Relaxed structures: F-43m GaAs(110) on Fdd2 Au2O3(110)

3 cells of GaAs(110) on 2 of Au2O3(110), with [1-10] along [001]; the film is strained by −1.9% and −3.7% in the plane and +1.6% along its normal. The learned potential PET-MAD placed the film on the substrate, for up to three pairs of terminations. DFT then relaxed up to 6 Å on each side of the interface, with the rest of the substrate held and the rest of the film rigid, and the same atoms of each slab alone.

The interface (36 As, 48 Au, 36 Ga and 72 O atoms), relaxed in r2SCAN+rVV10:
192
Lattice="3.8468 0 0 0 16.63 0 0 0 61.44" pbc="T T F"
O 0.167 3.611 6.719
O 0.167 11.926 6.719
Au 0.316 5.36 7.618
Au 0.316 13.675 7.618
O 3.359 1.013 7.861
O 3.359 9.328 7.861
Au 2.754 2.865 8.038
Au 2.754 11.18 8.038
O 2.236 5.011 8.083
O 2.236 13.326 8.083
O 0.481 6.811 9.104
O 0.481 15.126 9.104
Au 0.859 0.483 9.225
Au 0.859 8.798 9.225
O 1.38 2.389 9.486
O 1.38 10.704 9.486
Au 1.891 5.619 10.041
Au 1.891 13.934 10.041
O 2.157 0.024 10.67
O 3.134 4.237 10.68
O 2.157 8.339 10.67
O 3.134 12.552 10.68
Au 1.898 2.879 11.395
Au 1.898 11.194 11.395
O 1.437 6.025 11.943
O 1.437 14.34 11.943
O 0.482 1.623 12.216
Au 0.94 7.958 12.156
O 0.482 9.938 12.216
Au 0.94 16.273 12.156
O 2.405 3.504 13.261
Au 2.864 5.484 13.32
O 2.405 11.819 13.261
Au 2.864 13.799 13.32
O 3.367 7.418 13.557
O 3.367 15.733 13.557
Au 3.825 2.235 14.065
Au 3.825 10.55 14.065
O 1.222 0.893 14.777
O 0.26 5.05 14.777
O 1.222 9.208 14.777
O 0.26 13.365 14.777
Au 3.825 7.865 15.488
Au 3.825 16.18 15.488
O 3.367 2.683 15.996
O 3.367 10.998 15.996
Au 2.864 4.617 16.233
Au 2.864 12.932 16.233
O 2.405 6.597 16.292
O 2.405 14.912 16.292
O 0.482 0.162 17.337
O 0.482 8.477 17.337
Au 0.94 2.143 17.397
Au 0.94 10.458 17.397
O 1.444 4.077 17.634
O 1.444 12.392 17.634
Au 1.902 7.209 18.142
Au 1.902 15.524 18.142
O 2.184 1.709 18.853
O 3.146 5.867 18.853
O 2.184 10.024 18.853
O 3.146 14.182 18.853
Au 1.902 4.524 19.564
Au 1.902 12.839 19.564
O 1.444 7.656 20.072
O 1.444 15.971 20.072
Au 0.94 1.275 20.309
Au 0.94 9.59 20.309
O 0.482 3.256 20.369
O 0.482 11.571 20.369
O 2.405 5.136 21.414
O 2.405 13.451 21.414
Au 2.864 7.116 21.474
Au 2.864 15.431 21.474
O 3.367 0.735 21.711
O 3.367 9.05 21.711
Au 3.825 3.868 22.219
Au 3.825 12.183 22.219
O 1.222 2.525 22.93
O 0.26 6.683 22.93
O 1.222 10.84 22.93
O 0.26 14.998 22.93
Au 3.825 1.183 23.641
Au 3.825 9.498 23.641
O 3.367 4.315 24.149
O 3.367 12.63 24.149
Au 2.864 6.249 24.386
O 2.405 8.229 24.445
Au 2.864 14.564 24.386
O 2.405 16.544 24.445
O 0.492 1.792 25.467
Au 0.968 3.771 25.519
O 0.429 10.138 25.478
Au 0.899 12.1 25.562
O 1.491 5.696 25.816
O 1.441 14.022 25.791
Au 1.879 0.495 26.27
Au 1.818 8.88 26.315
O 2.246 3.304 26.911
O 3.108 15.801 27.039
O 2.068 11.652 27.066
O 2.961 7.566 27.185
Au 1.857 14.46 27.717
Au 1.672 6.219 27.782
O 1.403 0.895 28.129
O 1.274 9.351 28.21
Au 1.044 2.792 28.356
O 0.471 4.738 28.42
Au 0.841 11.241 28.521
O 0.464 13.229 28.525
O 2.239 15.024 29.634
Au 3.032 0.272 29.698
O 1.466 7.017 29.654
O 3.652 2.187 29.86
Au 2.452 8.746 29.956
Au 3.229 4.726 30.06
O 3.486 10.546 30.23
Au 3.651 13.873 30.411
O 1.157 12.628 31.27
Ga 1.01 6.196 31.414
O 1.926 4.425 31.567
Ga 0.053 1.526 31.66
Ga 3.828 11.243 31.892
As 2.91 7.596 32.097
As 1.961 2.783 32.428
As 2.433 13.301 32.386
As 0.155 16.472 33.894
As 0.193 5.353 34.148
Ga 2.537 8.991 34.116
As 0.6 10.473 34.09
Ga 2.063 15.041 34.189
Ga 2.118 3.968 34.526
Ga 0.251 0.923 36.126
Ga 0.36 12.034 36.109
As 2.264 13.515 36.121
Ga 0.328 6.504 36.219
As 2.176 2.347 36.278
As 2.262 7.917 36.257
Ga 2.237 3.744 38.221
As 0.314 5.172 38.221
Ga 2.237 9.287 38.221
As 0.314 10.716 38.221
Ga 2.237 14.83 38.221
As 0.314 16.259 38.221
Ga 0.314 0.972 40.25
As 2.238 2.401 40.25
Ga 0.314 6.515 40.25
As 2.238 7.944 40.25
Ga 0.314 12.059 40.25
As 2.238 13.487 40.25
Ga 2.237 3.744 42.278
As 0.314 5.172 42.278
Ga 2.237 9.287 42.278
As 0.314 10.716 42.278
Ga 2.237 14.83 42.278
As 0.314 16.259 42.278
Ga 0.314 0.972 44.307
As 2.238 2.401 44.307
Ga 0.314 6.515 44.307
As 2.238 7.944 44.307
Ga 0.314 12.059 44.307
As 2.238 13.487 44.307
Ga 2.237 3.744 46.336
As 0.314 5.172 46.336
Ga 2.237 9.287 46.336
As 0.314 10.716 46.336
Ga 2.237 14.83 46.336
As 0.314 16.259 46.336
Ga 0.314 0.972 48.365
As 2.238 2.401 48.365
Ga 0.314 6.515 48.365
As 2.238 7.944 48.365
Ga 0.314 12.059 48.365
As 2.238 13.487 48.365
Ga 2.24 3.762 50.368
As 0.316 5.2 50.413
Ga 2.24 9.305 50.368
As 0.316 10.744 50.413
Ga 2.24 14.849 50.368
As 0.316 16.287 50.413
As 2.242 2.398 52.387
As 2.242 7.941 52.387
As 2.242 13.484 52.387
Ga 0.319 0.956 52.518
Ga 0.319 6.499 52.518
Ga 0.319 12.043 52.518
Ga 2.234 4.16 54.017
Ga 2.234 9.703 54.017
Ga 2.234 15.246 54.017
As 0.311 5.376 54.718
As 0.311 10.919 54.718
As 0.311 16.463 54.718

The strained slab of F-43m GaAs(110) alone (36 As and 36 Ga atoms), relaxed in r2SCAN+rVV10:
72
Lattice="3.8468 0 0 0 16.63 0 0 0 36" pbc="T T F"
As 2.241 2.627 6.567
As 2.24 8.171 6.566
As 2.241 13.713 6.566
Ga 0.317 1.412 7.276
Ga 0.317 6.956 7.275
Ga 0.317 12.498 7.275
Ga 2.243 3.744 8.769
Ga 2.243 9.287 8.769
Ga 2.243 14.83 8.769
As 0.319 5.192 8.901
As 0.319 10.734 8.902
As 0.319 16.278 8.902
Ga 0.319 1.011 10.926
As 2.242 2.451 10.871
Ga 0.319 6.554 10.926
As 2.242 7.995 10.871
Ga 0.319 12.097 10.926
As 2.242 13.538 10.871
Ga 2.242 3.767 12.929
As 0.318 5.196 12.929
Ga 2.242 9.311 12.929
As 0.318 10.739 12.929
Ga 2.242 14.854 12.929
As 0.318 16.283 12.929
Ga 0.318 0.996 14.958
As 2.242 2.425 14.958
Ga 0.318 6.539 14.958
As 2.242 7.968 14.958
Ga 0.318 12.082 14.958
As 2.242 13.511 14.958
Ga 2.242 3.767 16.986
As 0.318 5.196 16.986
Ga 2.242 9.311 16.986
As 0.318 10.739 16.986
Ga 2.242 14.854 16.986
As 0.318 16.283 16.986
Ga 0.318 0.996 19.015
As 2.242 2.425 19.015
Ga 0.318 6.539 19.015
As 2.242 7.968 19.015
Ga 0.318 12.082 19.015
As 2.242 13.511 19.015
Ga 2.242 3.767 21.044
As 0.318 5.196 21.044
Ga 2.242 9.311 21.044
As 0.318 10.739 21.044
Ga 2.242 14.854 21.044
As 0.318 16.283 21.044
Ga 0.318 0.996 23.073
As 2.242 2.425 23.073
Ga 0.318 6.539 23.073
As 2.242 7.968 23.073
Ga 0.318 12.082 23.073
As 2.242 13.511 23.073
Ga 2.244 3.786 25.076
As 0.32 5.224 25.122
Ga 2.244 9.329 25.076
As 0.32 10.768 25.122
Ga 2.244 14.872 25.076
As 0.32 16.311 25.122
As 2.246 2.422 27.095
As 2.246 7.965 27.095
As 2.246 13.508 27.095
Ga 0.323 0.98 27.226
Ga 0.323 6.523 27.226
Ga 0.323 12.067 27.226
Ga 2.238 4.184 28.725
Ga 2.238 9.727 28.725
Ga 2.238 15.27 28.725
As 0.315 5.4 29.427
As 0.315 10.943 29.427
As 0.315 16.487 29.427
